Relaxed point defects in Ag2GeO3 (P212121)

Each is one defect in a periodic cell, named by the atoms that it adds and removes. Nearby atoms may have rearranged, and its site needn't be the most stable one. Unless it was free, the lattice is the bulk crystal's, which may come from another functional.

One Ag vacancy (Ag31Ge16O48, charge +1), relaxed in r2SCAN:
95
Lattice="9.3054 6.9873 0 9.3054 -6.9873 0 0 6.9873 -10.5697" pbc="T T T"
O 12.38 4.134 -10.188
O 7.694 11.092 -10.156
O 7.701 4.111 -10.124
O 12.339 11.102 -10.114
O 7.993 1.171 -9.935
Ge 6.89 2.584 -9.869
Ge 11.536 2.629 -9.881
O 3.354 8.194 -9.94
O 8.026 8.165 -9.918
O 12.665 8.169 -9.92
Ge 6.887 9.57 -9.888
Ge 11.529 9.575 -9.88
Ag 6.542 6.086 -9.277
Ag 11.214 6.078 -9.259
Ag 15.857 6.083 -9.267
Ag 1.884 6.135 -9.236
O 6.045 2.538 -8.312
O 10.723 2.626 -8.323
O 6.06 9.506 -8.32
O 10.691 9.525 -8.317
Ag 4.551 4.265 -8.157
Ag 9.232 4.232 -8.142
Ag 13.864 4.227 -8.15
Ag 9.245 11.209 -8.117
Ag 4.73 7.731 -7.708
Ag 9.396 7.701 -7.685
Ag 14.05 7.711 -7.694
O 17.142 5.794 -7.597
O 7.897 5.962 -7.555
O 3.223 6.045 -7.517
O 12.537 5.984 -7.528
Ag 2.736 2.605 -6.598
Ag 7.397 2.58 -6.609
Ag 11.995 2.576 -6.613
Ag 7.399 9.593 -6.607
Ge 7.089 -0.952 -6.029
Ge 7.079 6.077 -5.987
Ge 11.722 6.077 -5.959
Ge 11.739 -0.849 -5.935
O 1.301 4.734 -5.902
O 5.932 4.688 -5.945
O 10.579 4.686 -5.912
O 15.213 4.663 -5.904
O 6.31 0.599 -5.786
O 6.297 7.625 -5.743
O 10.926 7.617 -5.719
O 11.05 0.705 -5.56
O 3.963 2.857 -4.871
O 8.588 2.86 -4.862
O 13.204 2.858 -4.865
O 17.922 2.873 -4.878
O 8.248 -1.196 -4.666
O 8.255 5.795 -4.653
Ge 9.407 -2.576 -4.603
Ge 4.763 4.388 -4.608
Ge 9.391 4.391 -4.593
Ge 14.029 4.379 -4.592
O 3.633 5.785 -4.629
O 12.899 5.79 -4.627
Ag 5.098 0.873 -4.015
Ag 9.706 0.882 -3.952
Ag 14.372 0.895 -3.99
Ag 9.721 7.885 -3.966
O 5.609 4.466 -3.056
O 10.219 -2.51 -3.032
O 14.86 4.434 -3.03
O 10.22 4.473 -3.035
Ag 7.074 2.736 -2.874
Ag 11.704 2.743 -2.874
Ag 16.374 2.744 -2.86
Ag 2.413 2.762 -2.872
Ag 6.891 -0.78 -2.416
Ag 11.566 -0.748 -2.411
Ag 6.913 6.257 -2.409
Ag 11.546 6.261 -2.391
O 3.746 1.005 -2.278
O 8.371 0.959 -2.24
O 13.046 0.993 -2.246
O 17.702 1.002 -2.24
Ag 8.882 -2.604 -1.31
Ag 13.575 -2.596 -1.348
Ag 8.889 4.389 -1.317
Ag 13.515 4.387 -1.309
Ge 9.206 -6.061 -0.657
Ge 4.539 0.922 -0.699
Ge 9.207 0.898 -0.68
Ge 13.864 0.928 -0.679
O 10.341 -4.657 -0.628
O 5.702 2.301 -0.64
O 10.345 2.3 -0.634
O 14.987 2.335 -0.617
O 5.352 -0.608 -0.463
O 10.041 6.393 -0.45
O 10.035 -0.621 -0.444
O 14.699 -0.59 -0.448
